Relaxed point defects in GeN2 (Pa-3)

Each is one defect in a periodic cell, named by the atoms that it adds and removes. Nearby atoms may have rearranged, and its site needn't be the most stable one. Unless it was free, the lattice is the bulk crystal's, which may come from another functional.

One interstitial N atom (Ge36N73, charge -1), loosely relaxed in r2SCAN:
109
Lattice="0 -4.6783 -9.3565 -9.3565 0 4.6783 -4.6783 9.3565 0" pbc="T T T"
N -2.772 -2.757 -7.439
N -4.256 -0.417 -7.431
N -4.24 4.272 -7.421
Ge -4.669 -2.347 -7.013
Ge -7.008 0.015 -7.016
Ge -2.352 0.019 -7.018
Ge -4.671 2.357 -7.008
Ge -7.008 4.676 -7.011
N -5.087 -4.258 -6.587
N -6.6 -1.914 -6.629
N -1.953 -1.907 -6.599
N -5.092 0.423 -6.593
N -6.584 2.761 -6.582
N -5.097 5.103 -6.59
N -9.057 -1.884 -5.21
N -7.417 -4.291 -5.147
N -4.254 -1.921 -5.094
N -7.431 0.434 -5.094
N -2.757 0.416 -5.093
N -8.929 2.765 -5.086
N -4.252 2.757 -5.089
N -7.428 5.099 -5.084
Ge -7.074 -2.311 -4.79
Ge -9.333 -4.626 -4.664
Ge -2.337 -2.343 -4.668
Ge -9.367 -0.001 -4.681
Ge -4.674 -0.006 -4.67
Ge -7.01 2.339 -4.666
Ge -2.336 2.327 -4.661
Ge -11.689 2.355 -4.676
Ge -9.361 4.693 -4.656
Ge -4.661 4.684 -4.671
N -9.906 -2.734 -4.38
N -11.293 -0.41 -4.252
N -6.582 -0.415 -4.276
N -1.915 -0.427 -4.261
N -9.77 1.926 -4.253
N -5.093 1.918 -4.257
N -11.271 4.255 -4.253
N -6.582 4.258 -4.253
N -5.088 6.599 -4.261
N -5.11 -2.743 -4.243
N -7.919 -2.625 -3.237
N -4.235 -0.419 -2.752
N -12.111 1.926 -2.75
N -2.779 1.911 -2.77
N -8.974 -0.38 -2.744
N -7.418 1.896 -2.748
N -8.876 4.229 -2.738
N -4.257 4.253 -2.746
N -7.407 6.59 -2.749
N -11.582 6.385 -2.479
Ge -9.465 -2.297 -2.389
Ge -7.013 -0.061 -2.337
Ge -2.332 -0.004 -2.331
Ge -9.325 2.327 -2.332
Ge -4.684 2.326 -2.341
Ge -6.989 4.664 -2.328
Ge -9.296 7 -2.304
Ge -4.669 7.024 -2.332
Ge -11.628 4.601 -2.247
N -5.081 0.41 -1.917
N -9.791 0.458 -1.908
N -11.259 2.734 -1.901
N -6.584 2.738 -1.911
N -1.953 2.757 -1.943
N -9.678 5.036 -1.859
N -5.09 5.096 -1.911
N -6.578 7.435 -1.911
N -6.406 -1.901 -1.724
N -8.924 -1.935 -0.443
N -7.42 0.402 -0.411
N -2.765 0.405 -0.417
N -8.922 2.744 -0.406
N -4.268 2.755 -0.419
N -7.402 5.093 -0.406
N -2.765 5.112 -0.413
N -8.87 7.423 -0.363
N -4.251 7.449 -0.412
N -12.098 5.06 -0.347
Ge -9.344 -0.017 -0.003
Ge -4.666 -0.021 0.006
Ge -7.007 2.321 0.002
Ge -2.373 2.339 -0.038
Ge -9.316 4.672 0.025
Ge -4.672 4.683 0.009
Ge -11.663 7.005 0.049
Ge -6.992 7.022 0.024
N -9.768 1.905 0.419
N -5.093 1.912 0.424
N -6.572 4.251 0.431
N -5.082 6.606 0.429
N -6.585 8.944 0.427
N -6.583 -0.409 0.458
N -11.254 4.229 0.476
N -9.723 6.585 0.462
N -8.936 -0.426 1.91
N -7.441 1.918 1.906
N -8.923 4.267 1.923
N -12.104 6.592 1.935
N -7.416 6.599 1.939
N -8.924 8.939 1.935
Ge -7.009 -0.01 2.341
Ge -9.389 2.341 2.314
Ge -11.692 4.668 2.352
Ge -9.339 7.016 2.355
N -9.775 0.414 2.745
N -9.768 5.103 2.76
N -11.262 7.429 2.764

One interstitial N atom (Ge36N73, charge +2, atomic moments summing to 0.8 μB), loosely relaxed in r2SCAN:
109
Lattice="0 -4.6783 -9.3565 -9.3565 0 4.6783 -4.6783 9.3565 0" pbc="T T T"
N -2.707 -2.768 -7.461
N -4.243 -0.424 -7.439
N -4.222 4.194 -7.198
Ge -4.664 -2.333 -7.022
Ge -7.015 0.003 -7.015
Ge -2.321 0 -7.024
Ge -4.684 2.296 -6.989
Ge -7.018 4.676 -6.979
N -5.103 -4.247 -6.581
N -6.567 -1.903 -6.606
N -1.877 -1.927 -6.62
N -5.087 0.406 -6.598
N -6.601 2.756 -6.6
N -5.085 5.087 -6.583
N -4.223 -1.903 -5.104
N -8.832 -1.831 -5.126
N -2.749 0.428 -5.115
N -7.42 0.456 -5.094
N -8.945 2.784 -5.089
N -4.256 2.755 -5.073
N -7.432 5.105 -5.089
N -7.405 -4.088 -5.008
Ge -2.328 -2.338 -4.692
Ge -6.891 -2.202 -4.663
Ge -9.337 0.036 -4.667
Ge -4.655 0.024 -4.682
Ge -11.679 2.35 -4.659
Ge -7.016 2.355 -4.668
Ge -9.351 4.7 -4.661
Ge -4.665 4.67 -4.647
N -8.676 -3.956 -4.322
N -9.484 -2.743 -4.278
N -5.055 -2.729 -4.252
N -11.252 -0.436 -4.259
N -1.918 -0.425 -4.286
N -6.593 4.265 -4.255
N -5.09 6.594 -4.276
N -6.566 -0.352 -4.248
N -9.779 1.948 -4.249
N -5.091 1.922 -4.247
N -11.303 4.324 -4.221
N -8.919 -0.399 -2.753
N -4.275 -0.414 -2.759
N -12.109 1.933 -2.759
N -7.438 1.933 -2.751
N -2.757 1.923 -2.754
N -7.432 6.595 -2.759
N -7.383 -2.716 -2.727
N -4.25 4.248 -2.748
N -8.944 4.271 -2.749
Ge -2.397 -0.001 -2.419
Ge -4.679 6.942 -2.402
Ge -9.288 -2.304 -2.298
Ge -7.006 0.031 -2.32
Ge -4.687 2.339 -2.341
Ge -9.355 2.353 -2.325
Ge -11.68 4.706 -2.289
Ge -7.024 4.671 -2.34
Ge -9.346 7.022 -2.322
N -6.564 -1.885 -1.886
N -9.767 0.43 -1.921
N -5.097 0.429 -1.914
N -1.909 2.74 -1.906
N -11.269 2.769 -1.915
N -6.6 2.767 -1.914
N -9.768 5.109 -1.902
N -5.1 5.079 -1.919
N -6.597 7.433 -1.915
N -8.92 -1.918 -0.41
N -7.439 0.433 -0.41
N -2.804 0.421 -0.439
N -8.938 2.763 -0.406
N -4.269 2.752 -0.419
N -12.106 5.113 -0.379
N -7.447 5.069 -0.416
N -2.75 5.087 -0.41
N -4.269 7.31 -0.445
N -8.947 7.435 -0.404
Ge -5.085 8.93 -0.362
Ge -9.355 0.007 -0.018
Ge -4.702 0.002 0.006
Ge -11.688 2.349 0
Ge -7.021 2.347 0.003
Ge -2.4 2.338 -0.023
Ge -9.365 4.674 0.013
Ge -4.683 4.654 0.005
Ge -7.096 6.935 0.01
Ge -11.679 7.022 0.017
N -6.604 -0.409 0.427
N -9.77 1.923 0.432
N -5.1 1.917 0.426
N -6.602 4.246 0.428
N -11.27 4.261 0.446
N -5.126 6.537 0.439
N -9.782 6.601 0.439
N -6.715 8.898 0.428
N -8.938 -0.444 1.882
N -7.425 1.929 1.94
N -8.934 4.278 1.929
N -12.113 6.604 1.933
N -7.447 6.594 1.933
N -8.945 8.948 1.934
Ge -7.02 0.014 2.301
Ge -9.338 2.374 2.332
Ge -11.684 4.682 2.358
Ge -9.363 7.03 2.357
N -9.838 0.398 2.654
N -9.772 5.108 2.776
N -11.303 7.458 2.781

Ge in place of one N atom (Ge37N71, charge +1, atomic moments summing to 1.6 μB), loosely relaxed in r2SCAN:
108
Lattice="0 -4.6783 -9.3565 -9.3565 0 4.6783 -4.6783 9.3565 0" pbc="T T T"
N -2.779 -2.768 -7.448
N -4.264 -0.42 -7.442
N -4.306 4.227 -7.432
Ge -4.663 -2.346 -7.043
Ge -2.361 0.011 -7.025
Ge -4.7 2.321 -7.014
Ge -7.039 4.656 -7.017
N -6.59 -1.904 -6.675
N -5.099 -4.254 -6.598
N -1.995 -1.913 -6.589
N -5.103 0.411 -6.602
N -6.605 2.748 -6.595
N -5.137 5.052 -6.589
N -7.434 -4.303 -5.125
N -8.982 -1.911 -5.138
N -4.247 -1.918 -5.105
N -7.433 0.432 -5.104
N -2.759 0.416 -5.097
N -8.934 2.758 -5.097
N -4.255 2.755 -5.1
N -7.435 5.1 -5.093
Ge -6.977 -2.292 -4.894
Ge -9.359 0.006 -4.682
Ge -4.669 0.009 -4.679
Ge -11.694 2.318 -4.7
Ge -7.014 2.347 -4.68
Ge -2.346 2.319 -4.65
Ge -9.35 4.676 -4.683
Ge -4.679 4.673 -4.67
Ge -2.352 -2.343 -4.648
N -9.807 -2.751 -4.305
N -5.071 -2.758 -4.265
N -11.281 -0.422 -4.258
N -6.584 -0.391 -4.277
N -1.92 -0.424 -4.261
N -9.772 1.922 -4.257
N -5.096 1.923 -4.26
N -11.27 4.22 -4.302
N -6.598 4.259 -4.256
N -5.104 6.598 -4.244
Ge -7.447 -2.767 -2.768
N -8.941 -0.396 -2.757
N -4.243 -0.398 -2.757
N -12.124 1.893 -2.767
N -7.423 1.925 -2.758
N -2.76 1.921 -2.759
N -8.924 4.251 -2.754
N -4.257 4.262 -2.756
N -7.43 6.6 -2.746
Ge -9.573 -2.303 -2.297
Ge -6.981 0.044 -2.313
Ge -2.334 0.002 -2.336
Ge -9.326 2.322 -2.342
Ge -4.671 2.349 -2.343
Ge -11.652 4.451 -2.293
Ge -7.007 4.676 -2.336
Ge -9.311 7.043 -2.303
Ge -4.68 7.017 -2.33
N -9.782 0.426 -1.918
N -5.062 0.458 -1.923
N -11.266 2.674 -1.91
N -6.591 2.763 -1.92
N -1.925 2.762 -1.932
N -9.747 5.077 -1.906
N -5.096 5.097 -1.918
N -6.592 7.44 -1.914
N -6.429 -1.752 -1.753
N -8.955 -1.908 -0.389
N -7.435 0.432 -0.402
N -2.759 0.419 -0.42
N -8.94 2.757 -0.423
N -4.262 2.764 -0.424
N -12.11 5.089 -0.391
N -7.43 5.099 -0.423
N -2.76 5.093 -0.423
N -8.898 7.435 -0.386
N -4.259 7.429 -0.416
Ge -9.358 0.005 0.008
Ge -4.674 0.002 -0.002
Ge -7.016 2.344 -0.009
Ge -2.358 2.34 -0.025
Ge -9.344 4.678 0.008
Ge -4.681 4.675 -0.004
Ge -11.668 7.044 0.044
Ge -7.008 7.019 0.006
Ge -4.689 9.35 -0.005
N -9.778 1.919 0.413
N -5.098 1.923 0.412
N -11.269 4.248 0.432
N -6.597 4.26 0.415
N -9.752 6.599 0.433
N -5.096 6.591 0.42
N -6.6 8.941 0.421
N -6.598 -0.391 0.45
N -8.939 -0.42 1.922
N -7.445 1.92 1.893
N -8.934 4.261 1.92
N -12.112 6.594 1.923
N -7.438 6.6 1.921
N -8.943 8.938 1.923
Ge -7.017 -0.009 2.326
Ge -9.374 2.342 2.318
Ge -11.694 4.675 2.341
Ge -7.022 4.708 2.317
Ge -9.354 7.015 2.343
N -9.776 0.42 2.755
N -9.774 5.098 2.757
N -11.273 7.429 2.754

Ge in place of one N atom (Ge37N71, charge +3), loosely relaxed in r2SCAN:
108
Lattice="0 -4.6783 -9.3565 -9.3565 0 4.6783 -4.6783 9.3565 0" pbc="T T T"
N -2.781 -2.77 -7.449
N -4.27 -0.425 -7.441
N -4.288 4.248 -7.428
Ge -4.668 -2.35 -7.051
Ge -2.372 0.013 -7.027
Ge -4.703 2.306 -7.008
Ge -7.051 4.654 -7.021
N -6.593 -1.906 -6.689
N -5.102 -4.256 -6.597
N -2.013 -1.913 -6.587
N -5.107 0.403 -6.599
N -6.601 2.749 -6.594
N -5.112 5.066 -6.595
N -7.43 -4.282 -5.097
N -8.97 -1.92 -5.115
N -4.273 -1.92 -5.102
N -7.438 0.418 -5.098
N -2.759 0.411 -5.099
N -8.936 2.755 -5.094
N -4.256 2.754 -5.103
N -7.431 5.104 -5.096
Ge -6.982 -2.293 -4.929
Ge -9.366 0.011 -4.686
Ge -4.666 0.008 -4.68
Ge -11.7 2.306 -4.701
Ge -7.011 2.35 -4.679
Ge -9.343 4.672 -4.689
Ge -4.682 4.668 -4.661
Ge -2.358 -2.342 -4.641
Ge -2.348 2.311 -4.646
N -9.785 -2.751 -4.286
N -5.085 -2.76 -4.252
N -11.281 -0.427 -4.256
N -6.603 -0.402 -4.269
N -1.921 -0.429 -4.263
N -9.775 1.924 -4.253
N -5.097 1.922 -4.26
N -11.278 4.241 -4.288
N -6.601 4.261 -4.258
N -5.098 6.594 -4.261
N -8.928 -0.404 -2.756
N -4.247 -0.397 -2.757
N -12.126 1.895 -2.768
N -7.424 1.929 -2.76
N -2.755 1.921 -2.756
N -8.939 4.258 -2.76
N -4.253 4.266 -2.758
Ge -7.421 -2.748 -2.742
N -7.426 6.6 -2.744
Ge -9.608 -2.306 -2.302
Ge -2.33 0.003 -2.336
Ge -6.974 0.063 -2.306
Ge -9.325 2.321 -2.343
Ge -4.668 2.352 -2.343
Ge -11.655 4.425 -2.298
Ge -7.001 4.678 -2.334
Ge -4.679 7.018 -2.326
Ge -9.289 7.053 -2.296
N -9.78 0.403 -1.919
N -5.06 0.458 -1.923
N -11.267 2.662 -1.91
N -6.594 2.764 -1.923
N -1.919 2.763 -1.934
N -9.758 5.085 -1.922
N -5.092 5.1 -1.923
N -6.589 7.441 -1.915
N -6.423 -1.748 -1.751
N -8.945 -1.923 -0.401
N -7.435 0.429 -0.404
N -2.749 0.423 -0.418
N -8.943 2.755 -0.43
N -4.267 2.766 -0.426
N -12.108 5.1 -0.399
N -7.432 5.099 -0.426
N -2.759 5.087 -0.42
N -8.897 7.435 -0.384
N -4.257 7.431 -0.411
Ge -9.358 0.007 0.006
Ge -4.672 0.007 -0.001
Ge -7.017 2.346 -0.014
Ge -2.372 2.347 -0.029
Ge -9.343 4.676 0.01
Ge -4.684 4.674 -0.004
Ge -7.005 7.019 0.006
Ge -4.694 9.343 -0.009
Ge -11.658 7.049 0.065
N -6.598 -0.392 0.444
N -9.78 1.918 0.407
N -5.101 1.923 0.409
N -11.268 4.252 0.411
N -6.602 4.26 0.411
N -9.748 6.597 0.432
N -5.094 6.596 0.424
N -6.597 8.944 0.424
N -8.934 -0.419 1.928
N -7.449 1.916 1.891
N -8.933 4.258 1.923
N -12.11 6.598 1.93
N -7.435 6.604 1.923
N -8.946 8.936 1.923
Ge -7.012 -0.01 2.316
Ge -9.376 2.338 2.304
Ge -11.692 4.675 2.345
Ge -7.024 4.711 2.31
Ge -9.351 7.014 2.346
N -9.771 0.422 2.756
N -9.775 5.096 2.758
N -11.274 7.434 2.759

Ge in place of one N atom (Ge37N71, charge -1), loosely relaxed in r2SCAN:
108
Lattice="0 -4.6783 -9.3565 -9.3565 0 4.6783 -4.6783 9.3565 0" pbc="T T T"
N -2.774 -2.765 -7.446
N -4.259 -0.417 -7.442
N -4.336 4.2 -7.44
Ge -4.659 -2.345 -7.031
Ge -2.349 0.018 -7.025
Ge -4.702 2.334 -7.022
Ge -7.029 4.653 -7.011
N -6.591 -1.907 -6.651
N -5.094 -4.254 -6.6
N -1.969 -1.913 -6.596
N -5.098 0.418 -6.605
N -6.614 2.743 -6.596
N -5.168 5.029 -6.582
N -7.439 -4.334 -5.157
N -9.006 -1.9 -5.167
N -4.217 -1.914 -5.108
N -7.426 0.448 -5.108
N -2.759 0.422 -5.098
N -8.932 2.76 -5.097
N -4.254 2.758 -5.101
N -7.438 5.096 -5.087
Ge -6.979 -2.293 -4.837
Ge -2.345 -2.343 -4.654
Ge -9.352 -0.003 -4.675
Ge -4.67 0.014 -4.677
Ge -11.687 2.328 -4.703
Ge -7.015 2.346 -4.683
Ge -2.345 2.331 -4.658
Ge -9.36 4.682 -4.677
Ge -4.673 4.677 -4.684
N -9.837 -2.757 -4.336
N -5.051 -2.753 -4.28
N -11.282 -0.419 -4.258
N -6.56 -0.371 -4.286
N -1.922 -0.416 -4.26
N -9.766 1.918 -4.26
N -5.092 1.928 -4.261
N -11.258 4.188 -4.329
N -6.594 4.257 -4.253
N -5.109 6.605 -4.229
Ge -7.474 -2.791 -2.802
N -8.955 -0.374 -2.754
N -4.242 -0.4 -2.755
N -12.122 1.902 -2.767
N -7.421 1.924 -2.754
N -2.767 1.92 -2.764
N -4.261 4.258 -2.756
N -8.906 4.248 -2.746
N -7.431 6.6 -2.744
Ge -9.518 -2.306 -2.3
Ge -6.99 0.023 -2.326
Ge -2.337 0.002 -2.335
Ge -9.331 2.332 -2.342
Ge -4.673 2.346 -2.345
Ge -11.652 4.513 -2.302
Ge -7.008 4.674 -2.335
Ge -9.331 7.029 -2.311
Ge -4.68 7.018 -2.331
N -9.785 0.458 -1.915
N -5.065 0.458 -1.922
N -11.272 2.705 -1.914
N -6.588 2.76 -1.914
N -1.936 2.76 -1.933
N -9.726 5.069 -1.883
N -5.097 5.092 -1.916
N -6.595 7.439 -1.91
N -6.43 -1.753 -1.752
N -8.966 -1.89 -0.373
N -7.433 0.435 -0.4
N -2.771 0.411 -0.421
N -8.937 2.757 -0.415
N -4.258 2.763 -0.422
N -12.11 5.073 -0.376
N -7.424 5.096 -0.415
N -2.761 5.097 -0.421
N -8.899 7.432 -0.386
N -4.262 7.423 -0.421
Ge -9.358 0.004 0.013
Ge -4.677 -0.004 -0.002
Ge -0.003 0 0.001
Ge -7.016 2.339 0
Ge -2.347 2.333 -0.026
Ge -9.342 4.68 0.009
Ge -4.679 4.676 -0.004
Ge -11.683 7.033 0.022
Ge -7.01 7.018 0.007
N -9.776 1.92 0.42
N -5.094 1.924 0.417
N -6.59 4.256 0.422
N -9.756 6.598 0.435
N -5.1 6.582 0.412
N -6.604 8.936 0.418
N -6.599 -0.391 0.456
N -11.269 4.243 0.458
N -8.948 -0.419 1.916
N -7.443 1.923 1.9
N -8.934 4.265 1.918
N -12.113 6.587 1.914
N -7.443 6.591 1.921
N -8.938 8.938 1.921
Ge -7.023 -0.014 2.337
Ge -9.378 2.346 2.33
Ge -11.694 4.672 2.34
Ge -7.022 4.701 2.328
Ge -9.358 7.012 2.342
N -11.271 7.417 2.744
N -9.781 0.418 2.755
N -9.773 5.101 2.759

Ge in place of one N atom (Ge37N71, charge +2, atomic moments summing to 0.8 μB), loosely relaxed in r2SCAN:
108
Lattice="0 -4.6783 -9.3565 -9.3565 0 4.6783 -4.6783 9.3565 0" pbc="T T T"
N -2.781 -2.77 -7.449
N -4.265 -0.42 -7.443
N -4.293 4.248 -7.423
Ge -4.662 -2.347 -7.047
Ge -2.362 0.009 -7.026
Ge -4.703 2.313 -7.011
Ge -7.043 4.654 -7.019
N -6.59 -1.907 -6.683
N -5.099 -4.256 -6.599
N -2.004 -1.914 -6.588
N -5.104 0.407 -6.601
N -6.604 2.746 -6.597
N -5.136 5.052 -6.585
N -7.432 -4.302 -5.115
N -8.968 -1.916 -5.125
N -4.247 -1.916 -5.109
N -7.433 0.418 -5.099
N -2.759 0.416 -5.099
N -8.936 2.757 -5.095
N -4.256 2.755 -5.103
N -7.432 5.099 -5.093
Ge -6.961 -2.314 -4.908
Ge -9.36 0.001 -4.681
Ge -4.666 0.006 -4.681
Ge -11.698 2.309 -4.702
Ge -7.012 2.345 -4.68
Ge -9.342 4.68 -4.687
Ge -4.686 4.671 -4.665
Ge -2.355 -2.341 -4.644
Ge -2.348 2.316 -4.648
N -9.8 -2.753 -4.295
N -5.07 -2.755 -4.27
N -11.28 -0.423 -4.258
N -6.597 -0.405 -4.271
N -1.922 -0.423 -4.262
N -9.774 1.924 -4.256
N -5.096 1.921 -4.261
N -11.278 4.236 -4.295
N -6.6 4.257 -4.255
N -5.104 6.597 -4.242
Ge -7.448 -2.748 -2.763
N -8.931 -0.397 -2.753
N -4.245 -0.396 -2.758
N -12.125 1.895 -2.768
N -7.421 1.929 -2.758
N -2.757 1.922 -2.758
N -8.936 4.255 -2.756
N -4.255 4.265 -2.758
N -7.428 6.6 -2.743
Ge -9.587 -2.319 -2.282
Ge -4.625 -2.308 -2.308
Ge -2.331 0.002 -2.336
Ge -6.979 0.058 -2.309
Ge -9.324 2.321 -2.343
Ge -4.668 2.351 -2.344
Ge -11.656 4.442 -2.305
Ge -7.005 4.679 -2.333
Ge -4.682 7.018 -2.327
N -9.78 0.416 -1.917
N -5.062 0.457 -1.923
N -11.27 2.671 -1.914
N -6.591 2.766 -1.921
N -1.922 2.765 -1.936
N -9.759 5.08 -1.917
N -5.094 5.098 -1.919
N -6.592 7.441 -1.911
N -6.422 -1.747 -1.747
N -8.957 -1.91 -0.386
N -7.434 0.431 -0.402
N -2.755 0.42 -0.419
N -8.944 2.755 -0.425
N -4.261 2.765 -0.426
N -12.111 5.102 -0.406
N -7.431 5.098 -0.424
N -2.759 5.09 -0.422
N -8.9 7.436 -0.389
N -4.259 7.432 -0.412
Ge -9.361 0.004 0.011
Ge -4.67 0.005 -0.001
Ge -0.015 -0.002 -0.007
Ge -7.016 2.347 -0.01
Ge -2.356 2.342 -0.025
Ge -9.345 4.678 0.008
Ge -4.682 4.675 -0.005
Ge -7.008 7.018 0.005
Ge -11.67 7.051 0.055
N -6.597 -0.39 0.447
N -9.779 1.919 0.413
N -5.096 1.923 0.41
N -11.271 4.253 0.409
N -6.599 4.26 0.413
N -9.754 6.599 0.43
N -5.095 6.595 0.423
N -6.599 8.941 0.422
N -8.936 -0.418 1.925
N -7.445 1.916 1.891
N -8.936 4.26 1.921
N -12.112 6.594 1.928
N -7.438 6.598 1.922
N -8.943 8.936 1.922
Ge -7.014 -0.01 2.323
Ge -9.373 2.342 2.318
Ge -11.692 4.675 2.341
Ge -7.024 4.708 2.315
Ge -9.354 7.013 2.345
N -9.773 0.421 2.757
N -9.775 5.097 2.759
N -11.274 7.431 2.755

N in place of one Ge atom (Ge35N73, charge +1, atomic moments summing to 1.5 μB), loosely relaxed in r2SCAN:
108
Lattice="0 -4.6783 -9.3565 -9.3565 0 4.6783 -4.6783 9.3565 0" pbc="T T T"
N -2.761 -2.749 -7.442
N -4.268 -0.412 -7.435
N -4.227 4.23 -7.322
Ge -4.687 -2.345 -7.008
Ge -2.345 0.005 -7.016
Ge -4.655 2.391 -7.009
Ge -6.97 4.712 -7.004
N -5.06 -4.268 -6.605
N -6.612 -1.924 -6.593
N -1.917 -1.922 -6.61
N -5.101 0.43 -6.603
N -6.59 2.783 -6.622
N -5.067 5.081 -6.557
N -7.253 -4.243 -5.123
N -8.967 -2.033 -5.115
N -4.261 -1.921 -5.094
N -7.458 0.402 -5.102
N -2.767 0.419 -5.102
N -4.271 2.749 -5.077
N -8.938 2.753 -5.101
N -7.423 5.1 -5.091
Ge -7.03 -2.353 -4.667
Ge -2.341 -2.333 -4.669
Ge -9.372 -0.014 -4.679
Ge -4.692 -0.001 -4.688
Ge -11.687 2.338 -4.675
Ge -7.021 2.338 -4.681
Ge -2.353 2.345 -4.685
Ge -9.314 4.683 -4.681
Ge -4.676 4.676 -4.648
N -9.854 -2.89 -4.378
N -5.09 -2.759 -4.256
N -11.279 -0.432 -4.261
N -6.616 -0.433 -4.264
N -1.93 -0.418 -4.262
N -9.774 1.916 -4.265
N -5.109 1.911 -4.252
N -11.301 4.266 -4.269
N -6.601 4.253 -4.249
N -5.107 6.611 -4.23
N -7.45 -2.763 -2.757
N -8.954 -0.446 -2.766
N -4.285 -0.423 -2.762
N -12.105 1.917 -2.763
N -7.448 1.909 -2.759
N -2.776 1.934 -2.775
N -8.948 4.261 -2.756
N -7.444 6.598 -2.753
N -4.271 4.258 -2.743
Ge -2.393 0.01 -2.362
Ge -9.348 -2.372 -2.29
Ge -7.03 -0.01 -2.336
Ge -9.364 2.336 -2.342
Ge -4.701 2.335 -2.348
Ge -11.745 4.67 -2.328
Ge -7.023 4.669 -2.339
Ge -9.367 7.008 -2.34
Ge -4.698 7.027 -2.328
N -6.615 -1.923 -1.916
N -9.783 0.402 -1.927
N -5.109 0.412 -1.912
N -6.615 2.747 -1.918
N -11.267 2.752 -1.921
N -1.941 2.771 -1.936
N -9.787 5.095 -1.922
N -5.111 5.089 -1.912
N -6.614 7.448 -1.922
N -2.77 0.477 -0.454
N -8.946 -1.914 -0.391
N -7.453 0.411 -0.405
N -8.944 2.754 -0.421
N -4.297 2.76 -0.422
N -12.114 5.113 -0.396
N -7.44 5.094 -0.419
N -2.761 5.082 -0.415
N -4.229 7.273 -0.442
N -8.925 7.445 -0.414
N -0.447 0.346 -0.137
Ge -9.373 0.007 -0.007
Ge -4.683 -0.003 0.007
Ge -7.032 2.329 0.003
Ge -2.403 2.372 -0.03
Ge -4.687 4.645 -0.001
Ge -9.368 4.678 -0.004
Ge -11.696 7.013 0.013
Ge -6.997 6.99 -0.039
N -1.746 -0.217 0.283
N -6.614 -0.426 0.433
N -9.783 1.919 0.414
N -5.111 1.913 0.424
N -11.276 4.266 0.428
N -6.604 4.256 0.417
N -9.761 6.605 0.423
N -5.08 6.635 0.407
N -7.446 1.913 1.921
N -8.935 4.266 1.918
N -12.121 6.609 1.926
N -7.417 6.626 1.892
N -8.901 8.941 1.905
N -8.981 -0.397 2.036
Ge -7.027 -0.008 2.348
Ge -9.363 2.358 2.32
Ge -11.705 4.684 2.337
Ge -7.01 4.68 2.334
Ge -9.349 7.022 2.333
N -9.856 0.463 2.738
N -9.774 5.094 2.762
N -11.274 7.441 2.762

N in place of one Ge atom (Ge35N73, charge +3), loosely relaxed in r2SCAN:
108
Lattice="0 -4.6783 -9.3565 -9.3565 0 4.6783 -4.6783 9.3565 0" pbc="T T T"
N -2.722 -2.773 -7.46
N -4.253 -0.423 -7.434
N -4.246 4.227 -7.296
Ge -4.668 -2.344 -7.023
Ge -7.009 0.012 -7.021
Ge -2.323 -0.009 -7.019
Ge -4.674 2.34 -7.019
Ge -7.018 4.656 -7.034
N -5.11 -4.259 -6.594
N -6.577 -1.911 -6.615
N -1.885 -1.946 -6.623
N -5.081 0.41 -6.605
N -6.597 2.747 -6.595
N -5.082 5.069 -6.614
N -8.884 -1.893 -5.155
N -7.523 -4.197 -5.118
N -4.254 -1.926 -5.102
N -7.438 0.427 -5.099
N -2.743 0.407 -5.086
N -8.959 2.77 -5.094
N -4.263 2.755 -5.063
N -7.431 5.095 -5.104
Ge -2.334 -2.356 -4.675
Ge -6.993 -2.271 -4.683
Ge -9.358 0.01 -4.679
Ge -4.667 -0.001 -4.681
Ge -11.719 2.342 -4.668
Ge -7.026 2.339 -4.679
Ge -9.356 4.684 -4.685
Ge -4.675 4.671 -4.631
N -9.613 -2.911 -4.454
N -5.099 -2.757 -4.272
N -11.258 -0.464 -4.262
N -6.589 -0.396 -4.26
N -9.796 1.932 -4.259
N -5.091 1.916 -4.254
N -11.439 4.293 -4.271
N -6.603 4.258 -4.262
N -1.908 -0.421 -4.24
N -5.093 6.599 -4.24
N -7.433 -2.751 -2.762
N -8.945 -0.437 -2.765
N -4.274 -0.427 -2.75
N -12.115 1.907 -2.752
N -7.445 1.915 -2.759
N -8.971 4.261 -2.772
N -7.437 6.602 -2.757
N -2.731 1.895 -2.749
N -4.261 4.247 -2.737
Ge -9.309 -2.358 -2.305
Ge -7.028 -0.002 -2.341
Ge -2.384 -0.034 -2.319
Ge -9.368 2.335 -2.345
Ge -4.683 2.317 -2.338
Ge -11.724 4.677 -2.335
Ge -7.029 4.671 -2.343
Ge -9.366 7.007 -2.337
Ge -4.683 7.014 -2.301
N -6.608 -1.919 -1.915
N -9.773 0.401 -1.924
N -5.1 0.409 -1.919
N -1.901 2.737 -1.924
N -11.277 2.75 -1.922
N -6.608 2.751 -1.926
N -9.795 5.097 -1.93
N -5.101 5.066 -1.914
N -6.598 7.434 -1.915
N -8.938 -1.919 -0.381
N -7.451 0.414 -0.416
N -2.759 0.372 -0.4
N -4.259 2.722 -0.419
N -8.94 2.757 -0.42
N -2.749 5.038 -0.414
N -12.12 5.097 -0.395
N -7.435 5.093 -0.426
N -4.237 7.256 -0.433
N -8.959 7.426 -0.418
Ge -9.367 0.015 0
Ge -4.722 -0.02 0.009
Ge -11.693 2.336 -0.002
Ge -7.025 2.336 -0.01
Ge -2.335 2.298 -0.029
Ge -4.667 4.622 -0.004
Ge -9.365 4.684 -0.009
Ge -11.701 7.007 0.014
Ge -7.019 7.022 -0.001
N -6.617 -0.422 0.414
N -9.767 1.92 0.422
N -5.093 1.909 0.413
N -11.28 4.258 0.429
N -6.6 4.266 0.407
N -9.78 6.598 0.42
N -5.081 6.587 0.399
N -6.729 8.901 0.446
N -7.409 1.933 1.907
N -8.933 4.291 1.906
N -12.117 6.606 1.934
N -7.434 6.595 1.923
N -8.973 8.939 1.928
N -8.919 -0.393 2.038
Ge -7.01 -0.006 2.315
Ge -9.317 2.417 2.301
Ge -9.363 7.016 2.348
Ge -11.691 4.675 2.35
N -9.771 5.1 2.758
N -11.281 7.441 2.768
N -9.629 0.486 2.901
N -9.14 0.476 4.338
